Relaxed point defects in AgSnCuZnTe4 (I-4)

Each is one defect in a periodic cell, named by the atoms that it adds and removes. Nearby atoms may have rearranged, and its site needn't be the most stable one. Unless it was free, the lattice is the bulk crystal's, which may come from another functional.

Sn in place of one Te atom (Ag6Cu6Sn7Te23Zn6, charge -1, atomic moments summing to 0.6 μB), relaxed in r2SCAN+rVV10:
48
Lattice="3.1148 -9.3445 -6.1539 3.1148 9.3445 -6.1539 9.3445 -3.1148 6.1539" pbc="T T T"
Ag 6.24 -0.019 -12.271
Cu 6.211 -3.082 -9.208
Sn 7.861 1.805 -7.985
Te 10.901 -1.635 -7.901
Te 7.763 -4.628 -7.832
Te 4.594 4.653 -7.824
Te 4.688 -1.641 -7.725
Sn 6.353 0.148 -6.269
Sn 6.24 -6.253 -6.17
Ag 9.362 -3.109 -6.155
Sn 12.466 -0.119 -6.144
Ag 3.132 3.074 -6.089
Sn 6.189 6.191 -6.131
Te 7.888 -7.782 -4.539
Te 10.901 -4.651 -4.454
Te 4.676 -4.642 -4.503
Te 7.82 -1.517 -4.511
Te 10.819 1.496 -4.548
Te 14.191 -1.517 -4.357
Te 4.613 1.444 -4.446
Te 7.792 4.646 -4.445
Te 4.668 7.767 -4.434
Zn 6.203 -9.271 -3.055
Cu 9.347 -6.212 -3.121
Cu 3.091 -6.011 -3.09
Zn 6.279 -3.071 -3.08
Cu 3.061 -0.052 -3.058
Cu 9.358 -0.035 -3.099
Zn 6.166 3.055 -3.068
Zn 12.351 3.109 -3.114
Cu 9.334 6.19 -3.1
Zn 12.563 -3.14 -3.011
Te 10.824 -7.78 -1.684
Te 7.824 -4.72 -1.686
Te 4.623 -1.556 -1.671
Te 10.932 -1.502 -1.691
Te 1.548 1.504 -1.679
Te 7.83 1.491 -1.702
Te 10.865 4.726 -1.644
Ag 12.371 -6.274 -0.01
Ag 6.207 -6.181 -0.012
Sn 9.371 -3.104 -0.037
Ag 6.265 -0.054 -0.049
Sn 9.323 3.101 0.013
Te 10.899 -4.684 1.685
Te 7.75 -1.612 1.672
Te 10.948 1.587 1.694
Zn 9.329 0.014 3.076

Sn in place of one Ag atom (Ag5Cu6Sn7Te24Zn6, charge +3), loosely relaxed in r2SCAN+rVV10:
48
Lattice="3.1148 -9.3445 -6.1539 3.1148 9.3445 -6.1539 9.3445 -3.1148 6.1539" pbc="T T T"
Cu 6.209 -3.116 -9.244
Cu 6.246 3.085 -9.232
Te 7.757 -4.624 -7.861
Te 10.896 -1.622 -7.88
Te 4.711 -1.625 -7.822
Te 7.746 1.616 -7.778
Te 4.692 4.586 -7.833
Ag 3.13 -3.117 -6.153
Ag 9.313 -3.091 -6.187
Sn 6.272 -6.145 -6.064
Sn 6.209 -0.02 -6.118
Te 7.868 -7.772 -4.495
Te 10.793 -4.66 -4.466
Te 7.832 -1.548 -4.473
Te 14.006 -1.512 -4.461
Te 4.611 1.548 -4.459
Te 7.823 4.677 -4.451
Te 4.651 7.747 -4.474
Te 4.604 -4.673 -4.442
Te 10.846 1.515 -4.439
Cu 9.322 -6.226 -3.075
Zn 6.255 -3.123 -3.065
Cu 3.116 -0.022 -3.078
Cu 9.332 -0.038 -3.08
Zn 6.217 3.088 -3.053
Zn 6.255 -9.228 -3.017
Zn 12.413 -3.213 -2.993
Te 10.895 -7.7 -1.694
Te 7.799 -4.734 -1.672
Te 4.694 -1.482 -1.704
Te 10.899 -1.508 -1.688
Te 1.621 1.546 -1.704
Te 7.845 1.511 -1.708
Te 10.839 4.654 -1.697
Sn 9.268 -9.262 -0.098
Sn 3.207 -3.164 -0.092
Ag 6.255 -6.227 0.015
Sn 9.353 -3.128 -0.031
Ag 6.263 0.011 -0.028
Ag 12.455 -0.017 -0.004
Sn 9.252 3.052 0.114
Te 7.737 -1.6 1.642
Te 10.964 -4.64 1.657
Te 10.961 1.548 1.696
Zn 9.444 -6.271 3.005
Zn 9.249 0.019 3.026
Cu 6.235 -3.108 3.052
Sn 9.33 -3.105 6.133

Sn in place of one Ag atom (Ag5Cu6Sn7Te24Zn6, charge +1), loosely relaxed in r2SCAN+rVV10:
48
Lattice="3.1148 -9.3445 -6.1539 3.1148 9.3445 -6.1539 9.3445 -3.1148 6.1539" pbc="T T T"
Cu 6.135 -3.206 -9.19
Te 7.774 1.599 -7.87
Te 7.789 -4.611 -7.821
Te 4.699 -1.596 -7.841
Te 10.934 -1.604 -7.817
Te 4.687 4.626 -7.81
Ag 3.145 -3.105 -6.156
Ag 9.346 -3.091 -6.155
Sn 6.262 0.001 -6.171
Ag 3.121 3.08 -6.16
Sn 3.233 -9.247 -6.076
Sn 6.269 -6.201 -6.144
Te 7.846 -7.789 -4.49
Te 4.628 -4.697 -4.476
Te 10.813 -4.705 -4.476
Te 7.833 -1.541 -4.477
Te 4.652 1.518 -4.496
Te 10.814 1.552 -4.467
Te 7.864 4.641 -4.488
Te 13.856 -1.417 -4.306
Te 4.769 7.557 -4.302
Cu 3.124 -6.197 -3.06
Cu 9.318 -6.245 -3.077
Zn 6.237 -3.118 -3.084
Cu 3.175 -0.082 -3.141
Cu 9.323 -0.006 -3.08
Zn 6.218 3.121 -3.079
Cu 9.294 6.232 -3.094
Zn 6.283 -9.32 -3.045
Zn 12.347 -3.186 -2.985
Te 1.737 1.673 -1.923
Te 10.878 -7.709 -1.665
Te 7.808 -4.714 -1.693
Te 4.673 -1.52 -1.682
Te 10.84 -1.508 -1.655
Te 7.798 1.514 -1.701
Te 10.843 4.68 -1.729
Sn 9.291 -9.287 -0.015
Ag 6.246 -6.24 -0.05
Sn 3.176 -3.165 -0.019
Sn 9.314 -3.114 0.012
Ag 6.249 -0.004 -0.027
Sn 9.301 3.107 0.009
Te 10.92 1.559 1.637
Te 10.937 -4.666 1.663
Te 7.7 -1.592 1.684
Zn 9.371 -6.265 3.043
Zn 9.247 0.058 3.012

Sn in place of one Ag atom (Ag5Cu6Sn7Te24Zn6, charge +2, atomic moments summing to 0.7 μB), loosely relaxed in r2SCAN+rVV10:
48
Lattice="3.1148 -9.3445 -6.1539 3.1148 9.3445 -6.1539 9.3445 -3.1148 6.1539" pbc="T T T"
Cu 6.188 -3.157 -9.221
Te 7.778 -4.622 -7.843
Te 4.707 -1.616 -7.831
Te 10.919 -1.61 -7.848
Te 7.759 1.612 -7.813
Te 4.682 4.607 -7.819
Sn 3.132 -9.313 -6.161
Ag 3.136 -3.112 -6.153
Ag 9.33 -3.088 -6.172
Sn 6.267 -6.167 -6.095
Sn 6.234 -0.011 -6.141
Te 7.857 -7.773 -4.489
Te 4.614 -4.68 -4.453
Te 10.805 -4.685 -4.475
Te 7.831 -1.548 -4.47
Te 4.63 1.536 -4.477
Te 10.832 1.53 -4.454
Te 7.838 4.663 -4.464
Te 13.936 -1.452 -4.383
Te 4.717 7.664 -4.384
Cu 3.128 -6.223 -3.058
Cu 9.32 -6.23 -3.074
Zn 6.243 -3.12 -3.066
Cu 3.144 -0.038 -3.1
Cu 9.335 -0.029 -3.081
Zn 6.222 3.094 -3.062
Zn 6.271 -9.264 -3.021
Zn 12.393 -3.202 -3.001
Te 1.68 1.62 -1.801
Te 10.812 4.627 -1.752
Te 10.887 -7.701 -1.681
Te 7.8 -4.725 -1.678
Te 4.679 -1.499 -1.69
Te 10.875 -1.515 -1.675
Te 7.817 1.492 -1.704
Sn 9.28 -9.269 -0.062
Sn 3.197 -3.165 -0.062
Ag 6.249 -6.228 -0.005
Sn 9.334 -3.124 -0.011
Ag 6.247 0.001 -0.019
Ag 12.453 -0.026 -0.003
Sn 9.271 3.068 0.057
Te 10.96 -4.644 1.659
Te 7.725 -1.592 1.664
Te 10.943 1.559 1.667
Zn 9.423 -6.274 3.004
Zn 9.255 0.045 3.02
Cu 6.207 -3.104 3.051

Sn in place of one Cu atom (Ag6Cu5Sn7Te24Zn6, charge +3), loosely relaxed in r2SCAN+rVV10:
48
Lattice="3.1148 -9.3445 -6.1539 3.1148 9.3445 -6.1539 9.3445 -3.1148 6.1539" pbc="T T T"
Cu 6.24 -3.153 -9.225
Te 4.721 -1.62 -7.863
Te 7.781 -4.628 -7.831
Te 10.917 -1.613 -7.837
Te 7.886 1.509 -7.71
Te 4.553 4.737 -7.676
Sn 6.303 -6.349 -6.25
Ag 9.351 -3.121 -6.177
Sn 6.117 -0.053 -6.058
Te 4.765 -4.548 -4.63
Te 13.922 -1.679 -4.627
Te 7.879 -7.76 -4.475
Te 10.85 -4.683 -4.499
Te 7.847 -1.554 -4.49
Te 4.614 7.745 -4.452
Te 10.815 1.51 -4.448
Te 4.608 1.555 -4.411
Te 7.857 4.683 -4.402
Zn 6.311 -9.405 -3.194
Sn 3.093 -6.21 -3.112
Cu 9.356 -6.203 -3.094
Cu 3.084 -0.01 -3.088
Cu 9.307 -0.029 -3.07
Zn 12.357 -3.198 -2.954
Zn 6.248 3.098 -3.027
Zn 6.307 -3.039 -2.945
Te 10.911 -7.72 -1.747
Te 7.826 -4.734 -1.676
Te 4.646 -1.468 -1.689
Te 10.85 -1.512 -1.668
Te 1.546 1.494 -1.725
Te 7.823 1.497 -1.676
Te 10.867 4.724 -1.657
Sn 9.275 -9.22 -0.102
Ag 12.392 -6.175 -0.067
Sn 9.319 -3.108 0.023
Ag 0.082 -0.056 -0.045
Ag 6.255 -0.004 -0.01
Sn 9.336 3.1 0.006
Ag 6.266 -6.157 0.059
Sn 3.24 -3.053 0.089
Ag 12.401 -0.083 0.055
Te 10.946 -4.656 1.671
Te 7.729 -1.575 1.686
Te 10.959 1.591 1.674
Zn 9.252 -6.144 2.987
Zn 9.355 -0.004 3.026
Cu 6.246 -3.099 3.092

Zn in place of one Cu atom (Ag12Cu11Sn12Te48Zn13, charge +1), relaxed in r2SCAN+rVV10:
96
Lattice="-9.3445 -9.3445 -6.1539 9.3445 -9.3445 -6.1539 6.2296 -6.2296 12.3078" pbc="T T T"
Zn -0.012 -15.582 -9.225
Te 1.577 -17.134 -7.784
Te 4.709 -14.069 -7.835
Te -1.578 -14.014 -7.777
Ag 3.135 -15.542 -6.142
Sn 6.235 -12.459 -6.147
Sn 0.05 -12.434 -6.118
Te 1.607 -20.224 -4.479
Te 4.625 -17.148 -4.479
Te -4.631 -13.999 -4.468
Te 1.612 -14.01 -4.45
Te 7.837 -14.001 -4.471
Te -1.609 -10.927 -4.474
Te 4.618 -10.922 -4.48
Te -4.605 -7.771 -4.47
Te 1.602 -7.771 -4.472
Te 7.786 -7.812 -4.527
Cu 3.115 -18.683 -3.09
Zn -0.007 -15.581 -3.052
Zn 6.224 -15.569 -3.074
Cu -3.113 -12.466 -3.082
Cu 3.115 -12.453 -3.071
Cu 9.35 -12.47 -3.083
Zn -6.203 -9.375 -3.125
Zn -0.005 -9.34 -3.072
Cu -3.101 -6.229 -3.085
Cu 3.103 -6.232 -3.076
Zn 6.197 -9.367 -3.038
Te 4.656 -20.188 -1.701
Te 1.584 -17.187 -1.675
Te 7.809 -17.18 -1.683
Te -1.584 -13.969 -1.677
Te 4.648 -13.966 -1.679
Te -4.646 -10.952 -1.683
Te 7.805 -10.969 -1.689
Te 1.574 -10.947 -1.679
Te -1.579 -7.736 -1.683
Te 4.638 -7.739 -1.677
Te 1.568 -4.722 -1.686
Sn 3.086 -21.756 -0.029
Ag 6.203 -18.668 -0.021
Sn 3.11 -15.568 -0.002
Sn 9.339 -15.574 0.002
Ag -6.227 -12.457 -0.006
Ag -0.003 -12.455 -0.005
Ag 6.222 -12.463 0.009
Sn 3.109 -9.351 0.01
Sn 9.293 -9.369 0.031
Sn -3.113 -9.341 -0.002
Ag 6.206 -6.255 0.018
Ag -0.001 -6.232 0
Sn 3.115 -3.13 -0.008
Te 7.779 -20.233 1.631
Te -1.513 -17.114 1.68
Te 4.722 -17.102 1.678
Te 10.948 -17.113 1.681
Te 1.501 -14.037 1.674
Te 7.739 -14.035 1.682
Te -1.506 -10.879 1.677
Te 4.714 -10.886 1.689
Te 1.504 -7.808 1.681
Te 7.722 -7.801 1.699
Te 1.511 -1.59 1.674
Zn 3.094 -18.653 3.042
Zn -3.122 -12.453 3.047
Zn 9.373 -18.672 3.119
Cu 0.004 -15.582 3.065
Cu 6.228 -15.566 3.073
Cu 12.461 -15.576 3.07
Zn 3.102 -12.464 3.081
Zn 9.337 -12.449 3.079
Cu -0.001 -9.344 3.072
Cu 6.215 -9.347 3.086
Zn 3.104 -6.233 3.083
Te -1.547 -14.072 4.448
Te 1.534 -17.081 4.478
Te 7.77 -17.07 4.465
Te 4.691 -14.063 4.474
Te 10.928 -14.064 4.469
Te 7.762 -10.85 4.477
Te 1.529 -10.848 4.477
Te 4.683 -7.838 4.478
Te 1.535 -4.625 4.478
Ag -3.081 -15.595 6.133
Ag 3.129 -15.581 6.146
Sn 0.021 -12.509 6.123
Ag 9.349 -15.56 6.154
Sn 6.23 -12.461 6.154
Ag 3.112 -9.347 6.158
Ag 9.34 -9.34 6.151
Sn 6.225 -6.237 6.153
Te 4.626 -10.92 7.828
Te 10.839 -10.918 7.846
Te 4.619 -4.695 7.826
Zn 6.221 -9.338 9.226
Te 4.646 -7.737 10.628

Zn in place of one Ag atom (Ag11Cu12Sn12Te48Zn13, charge +1), relaxed in r2SCAN+rVV10:
96
Lattice="-9.3445 -9.3445 -6.1539 9.3445 -9.3445 -6.1539 6.2296 -6.2296 12.3078" pbc="T T T"
Te -1.471 -17.169 -10.685
Cu 0 -15.599 -9.253
Te 1.54 -17.068 -7.823
Te -1.545 -14.082 -7.848
Te 4.725 -14.029 -7.841
Ag 3.11 -21.792 -6.159
Ag 3.14 -15.549 -6.161
Sn 0.001 -12.482 -6.163
Zn 9.336 -9.348 -6.153
Sn 0 -18.679 -6.142
Ag -3.125 -15.555 -6.141
Sn 6.229 -12.456 -6.101
Te 1.605 -20.222 -4.469
Te 4.624 -17.142 -4.471
Te -4.654 -13.967 -4.467
Te 1.609 -14.001 -4.472
Te 7.841 -14.01 -4.458
Te -1.609 -10.934 -4.494
Te 4.602 -10.911 -4.459
Te -4.6 -7.767 -4.461
Te 1.598 -7.774 -4.468
Cu 3.115 -18.681 -3.082
Zn -0.009 -15.569 -3.078
Cu -3.115 -12.454 -3.084
Cu 3.099 -12.458 -3.065
Cu 9.344 -12.433 -3.106
Zn -0.017 -9.352 -3.081
Zn 6.23 -9.375 -3.053
Zn -6.227 -9.309 -3.069
Cu -3.099 -6.227 -3.065
Cu 3.123 -6.244 -3.091
Zn 6.225 -15.582 -3.044
Te 4.665 -20.182 -1.686
Te 1.57 -17.182 -1.679
Te 7.831 -17.179 -1.666
Te -1.587 -13.963 -1.684
Te 4.631 -13.97 -1.666
Te -4.665 -10.953 -1.695
Te 7.816 -10.959 -1.663
Te 1.566 -10.948 -1.675
Te -1.585 -7.754 -1.669
Te 4.665 -7.734 -1.683
Te 1.572 -4.743 -1.697
Ag 0.018 -18.704 0.006
Ag 6.24 -18.678 0.005
Sn 3.088 -15.578 0.013
Sn 9.359 -15.549 0.002
Ag -0.006 -12.462 0.003
Ag 6.217 -12.464 0.008
Sn -3.134 -9.356 0.006
Sn 3.127 -9.354 -0.006
Ag 0 -6.239 0.002
Sn 3.111 -3.116 -0.046
Te 1.473 -1.518 1.615
Te 7.735 -20.252 1.702
Te -1.497 -17.11 1.672
Te 4.723 -17.1 1.677
Te 10.967 -17.103 1.679
Te 1.482 -14.034 1.698
Te 7.733 -14.035 1.681
Te -1.517 -10.894 1.687
Te 4.714 -10.89 1.695
Te 1.513 -7.818 1.67
Te 7.725 -7.801 1.682
Zn 3.132 -18.685 3.064
Zn 9.352 -18.656 3.085
Cu -0.03 -15.57 3.103
Cu 6.225 -15.566 3.079
Cu 12.484 -15.574 3.089
Zn -3.146 -12.468 3.059
Zn 3.104 -12.47 3.084
Zn 9.328 -12.448 3.067
Cu -0.002 -9.346 3.066
Cu 6.226 -9.345 3.076
Zn 3.098 -6.226 3.07
Te 1.544 -17.076 4.46
Te 7.754 -17.08 4.474
Te -1.598 -14.102 4.545
Te 4.696 -14.053 4.484
Te 10.912 -14.075 4.458
Te 1.499 -10.879 4.468
Te 7.767 -10.843 4.479
Te 4.677 -7.841 4.465
Te 1.539 -4.6 4.455
Ag 3.123 -15.567 6.148
Ag 9.335 -15.571 6.148
Sn 12.463 -12.464 6.109
Ag 3.098 -9.358 6.142
Sn 6.226 -6.242 6.141
Sn -0.004 -12.458 6.203
Sn 6.235 -12.446 6.164
Te 10.883 -10.95 7.833
Te 4.619 -10.905 7.844
Te 4.616 -4.7 7.817
Zn 6.257 -9.337 9.216
Te 4.702 -7.7 10.689

Sn in place of one Zn atom (Ag12Cu12Sn13Te48Zn11, charge +2), relaxed in r2SCAN+rVV10:
96
Lattice="-9.3445 -9.3445 -6.1539 9.3445 -9.3445 -6.1539 6.2296 -6.2296 12.3078" pbc="T T T"
Te -1.51 -17.112 -10.638
Cu 0.006 -15.58 -9.259
Te 1.546 -17.081 -7.866
Te -1.534 -14.074 -7.865
Te 4.694 -14.057 -7.849
Ag 3.164 -15.629 -6.202
Ag -3.145 -15.523 -6.196
Sn 6.238 -12.47 -6.162
Sn -0.065 -12.385 -6.229
Te 1.71 -13.903 -4.584
Te 4.648 -17.149 -4.475
Te -4.646 -14.005 -4.479
Te 7.844 -14.002 -4.478
Te -1.608 -10.904 -4.462
Te 4.628 -10.918 -4.494
Te -4.614 -7.765 -4.479
Te 1.614 -7.762 -4.477
Te 1.601 -20.24 -4.45
Cu 3.151 -18.712 -3.111
Sn -0.003 -15.568 -3.075
Zn 6.263 -15.578 -3.079
Cu 9.352 -12.47 -3.093
Cu -3.162 -12.428 -3.119
Zn -6.218 -9.353 -3.121
Zn 0.007 -9.312 -3.076
Zn 6.226 -9.326 -3.093
Cu -3.113 -6.23 -3.085
Cu 3.118 -6.229 -3.082
Cu 3.14 -12.414 -3.049
Te 4.652 -20.187 -1.659
Te 7.818 -17.184 -1.681
Te 4.664 -13.967 -1.703
Te -4.668 -10.952 -1.668
Te 7.796 -10.966 -1.714
Te 1.572 -10.928 -1.675
Te -1.583 -7.73 -1.685
Te 4.648 -7.742 -1.686
Te 1.581 -4.738 -1.675
Te 1.676 -17.277 -1.571
Te -1.682 -13.862 -1.576
Sn 9.407 -9.416 -0.074
Ag 6.253 -18.683 -0.001
Sn 9.35 -15.579 0
Ag 6.247 -12.464 -0.011
Ag 12.448 -12.469 0.002
Ag 0.051 -12.421 0.043
Sn -3.105 -9.35 -0.009
Sn 3.116 -9.337 0.008
Ag 0 -6.239 -0.001
Sn 3.107 -3.116 -0.011
Ag -0.001 -0.009 0
Sn 3.186 -15.502 0.075
Te 7.636 -7.903 1.579
Te 7.743 -20.268 1.673
Te -1.505 -17.114 1.713
Te 4.747 -17.125 1.695
Te 10.958 -17.108 1.68
Te 1.504 -14.029 1.714
Te 7.739 -14.038 1.667
Te -1.517 -10.881 1.691
Te 4.73 -10.892 1.663
Te 1.498 -7.814 1.682
Te 1.508 -1.585 1.672
Zn 3.095 -18.675 3.066
Zn 9.347 -18.685 3.052
Cu -0.011 -15.564 3.103
Cu 6.24 -15.563 3.072
Cu 12.452 -15.578 3.085
Zn -3.115 -12.451 3.094
Zn 9.326 -12.478 3.091
Zn 3.129 -12.441 3.11
Cu 6.195 -9.383 3.117
Cu -0.001 -9.346 3.075
Zn 3.083 -6.223 3.07
Te 1.535 -17.08 4.477
Te 7.789 -17.061 4.451
Te -1.549 -14.058 4.488
Te 4.701 -14.067 4.477
Te 10.921 -14.068 4.47
Te 7.763 -10.868 4.486
Te 1.533 -10.845 4.473
Te 4.671 -7.833 4.463
Te 1.531 -4.62 4.475
Ag 3.113 -15.564 6.144
Ag 9.345 -15.559 6.15
Sn 0.009 -12.46 6.153
Sn 6.219 -12.463 6.169
Sn 12.449 -12.462 6.154
Ag 3.106 -9.351 6.16
Ag 9.295 -9.372 6.192
Sn 6.156 -6.293 6.232
Te 4.617 -10.918 7.834
Te 10.854 -10.922 7.835
Te 4.6 -4.673 7.861
Zn 6.22 -9.37 9.253
Te 4.652 -7.74 10.626

Cu in place of one Zn atom (Ag12Cu13Sn12Te48Zn11, charge -1), relaxed in r2SCAN+rVV10:
96
Lattice="-9.3445 -9.3445 -6.1539 9.3445 -9.3445 -6.1539 6.2296 -6.2296 12.3078" pbc="T T T"
Te -1.508 -17.113 -10.617
Cu 0.005 -15.575 -9.22
Te 1.533 -17.088 -7.812
Te -1.524 -14.067 -7.812
Te 4.699 -14.068 -7.835
Sn 6.23 -12.459 -6.152
Ag -3.099 -9.353 -6.153
Ag 3.1 -15.539 -6.132
Sn -6.225 -12.461 -6.148
Sn 0.052 -12.492 -6.123
Te 1.603 -20.213 -4.488
Te 4.61 -17.153 -4.471
Te -4.608 -13.992 -4.469
Te 7.831 -14.004 -4.471
Te -1.595 -10.936 -4.486
Te 4.622 -10.923 -4.473
Te -4.62 -7.775 -4.474
Te 1.603 -7.772 -4.469
Te -1.566 -17.106 -4.419
Te 1.572 -14.044 -4.411
Cu 3.094 -18.677 -3.055
Cu 0.005 -15.58 -3.083
Zn 6.21 -15.573 -3.068
Cu -3.083 -12.477 -3.053
Cu 3.108 -12.482 -3.102
Cu 9.348 -12.462 -3.084
Zn -0.009 -9.354 -3.079
Zn 6.226 -9.35 -3.066
Cu -3.109 -6.233 -3.084
Cu 3.118 -6.227 -3.083
Zn -6.227 -9.337 -3.05
Te 4.651 -20.187 -1.674
Te 7.813 -17.18 -1.684
Te 1.534 -17.141 -1.741
Te -1.526 -14.014 -1.741
Te 4.639 -13.979 -1.666
Te -4.634 -10.952 -1.679
Te 1.584 -10.96 -1.688
Te 7.812 -10.956 -1.683
Te -1.576 -7.74 -1.678
Te 4.651 -7.734 -1.678
Te 1.576 -4.714 -1.685
Sn 3.121 -21.803 0.005
Ag 0.038 -18.668 -0.025
Ag 6.24 -18.683 0.007
Sn 3.09 -15.632 -0.027
Sn 9.345 -15.573 0.001
Sn -3.085 -15.525 -0.028
Ag -6.223 -12.451 0.003
Ag -0.028 -12.477 -0.033
Ag 6.221 -12.461 -0.008
Sn -3.115 -9.34 0.01
Sn 3.114 -9.35 -0.004
Sn 9.296 -9.319 0.028
Ag 6.25 -6.262 0.022
Ag 0.004 -6.228 0
Te 1.51 -14.046 1.65
Te 7.747 -20.264 1.689
Te -1.509 -17.105 1.658
Te 4.722 -17.112 1.691
Te 10.957 -17.113 1.676
Te 7.742 -14.028 1.68
Te -1.501 -10.886 1.676
Te 4.72 -10.88 1.685
Te 1.521 -7.799 1.681
Te 1.516 -1.572 1.686
Zn 3.097 -12.467 3.049
Cu 6.243 -9.323 3.046
Zn 3.133 -18.696 3.1
Zn 9.349 -18.674 3.089
Cu 0.007 -15.577 3.059
Cu 6.231 -15.568 3.072
Cu 12.462 -15.572 3.075
Zn -3.116 -12.448 3.085
Zn 9.35 -12.434 3.071
Cu 0.009 -9.346 3.067
Zn 3.136 -6.225 3.089
Te 1.536 -17.083 4.473
Te 7.76 -17.08 4.472
Te -1.527 -14.065 4.47
Te 4.687 -14.059 4.467
Te 10.922 -14.057 4.476
Te 1.541 -10.857 4.472
Te 7.763 -10.837 4.47
Te 4.709 -7.83 4.486
Te 1.54 -4.622 4.474
Sn 6.235 -12.46 6.148
Ag 3.127 -9.345 6.147
Ag -3.107 -15.566 6.156
Ag 9.346 -15.576 6.15
Sn 0.001 -12.46 6.158
Te 4.632 -10.921 7.835
Te 10.86 -10.916 7.835
Te 4.63 -4.69 7.839
Zn 6.241 -9.321 9.215
Te 4.654 -7.735 10.629

One Cu vacancy (Ag12Cu11Sn12Te48Zn12, charge -1), relaxed in r2SCAN+rVV10:
95
Lattice="-9.3445 -9.3445 -6.1539 9.3445 -9.3445 -6.1539 6.2296 -6.2296 12.3078" pbc="T T T"
Ag -0.073 -18.607 -12.232
Te -1.484 -16.989 -10.519
Te 1.402 -17.054 -7.937
Te -1.411 -14.091 -7.943
Te 4.666 -14.057 -7.832
Sn 0.047 -18.69 -6.177
Ag 3.033 -15.643 -6.23
Ag -3.028 -15.505 -6.232
Sn -0.047 -12.46 -6.182
Sn 6.223 -12.469 -6.154
Sn -6.234 -12.445 -6.147
Ag 3.115 -9.352 -6.144
Te 1.604 -20.239 -4.456
Te 4.594 -17.148 -4.498
Te -4.601 -14.004 -4.507
Te 1.6 -13.988 -4.511
Te 7.826 -14.005 -4.464
Te -1.611 -10.907 -4.474
Te 4.632 -10.924 -4.466
Te -4.624 -7.767 -4.483
Te 1.607 -7.759 -4.467
Cu 3.125 -18.698 -3.07
Zn 0.004 -15.563 -3.112
Zn 6.209 -15.595 -3.078
Cu -3.117 -12.459 -3.087
Cu 3.106 -12.469 -3.096
Cu 9.348 -12.453 -3.088
Zn -0.007 -9.332 -3.074
Zn 6.277 -9.334 -3.124
Cu -3.135 -6.218 -3.072
Cu 3.131 -6.227 -3.077
Zn -6.252 -9.293 -3.017
Te 1.572 -17.172 -1.696
Te 7.787 -17.198 -1.663
Te -1.574 -13.966 -1.688
Te 4.635 -13.979 -1.686
Te -4.658 -10.95 -1.682
Te 7.81 -10.958 -1.666
Te 1.578 -10.947 -1.688
Te -1.589 -7.731 -1.674
Te 4.674 -7.738 -1.682
Te 1.583 -4.721 -1.671
Te 4.649 -20.201 -1.646
Ag -0.001 -18.674 -0.006
Sn -3.112 -15.566 -0.001
Sn 3.11 -15.587 0.008
Sn 9.347 -15.58 -0.011
Ag 0.006 -12.453 -0.004
Ag 6.221 -12.47 -0.013
Ag 12.454 -12.463 0.001
Sn -3.124 -9.349 0.001
Sn 3.119 -9.336 -0.012
Ag -0.003 -6.227 0.005
Ag 6.298 -18.76 0.078
Te 7.751 -7.809 1.645
Te -1.509 -17.102 1.686
Te 4.712 -17.132 1.686
Te 10.944 -17.114 1.682
Te 1.505 -14.034 1.684
Te 7.735 -14.043 1.668
Te -1.515 -10.884 1.682
Te 4.722 -10.88 1.671
Te 1.512 -7.807 1.681
Te 1.51 -1.556 1.682
Te 7.7 -20.389 1.787
Zn 9.289 -18.704 3.02
Zn 3.122 -18.738 3.131
Cu -0.015 -15.556 3.094
Cu 6.228 -15.585 3.069
Cu 12.463 -15.58 3.077
Zn -3.112 -12.455 3.11
Zn 9.332 -12.465 3.083
Zn 3.112 -12.442 3.071
Cu -0.008 -9.339 3.077
Cu 6.24 -9.335 3.055
Zn 3.135 -6.219 3.056
Te 1.531 -17.085 4.466
Te 7.767 -17.078 4.487
Te -1.533 -14.052 4.515
Te 4.698 -14.055 4.464
Te 10.915 -14.071 4.472
Te 1.537 -10.845 4.471
Te 7.759 -10.846 4.471
Te 4.7 -7.832 4.47
Te 1.54 -4.629 4.459
Ag 3.111 -15.562 6.14
Sn 6.225 -12.451 6.16
Sn 12.466 -12.504 6.181
Sn -0.008 -12.41 6.189
Ag 3.118 -9.338 6.155
Te 4.622 -10.911 7.849
Te 10.848 -10.915 7.812
Te 4.63 -4.689 7.841
Zn 6.234 -9.329 9.252
Te 4.659 -7.721 10.658
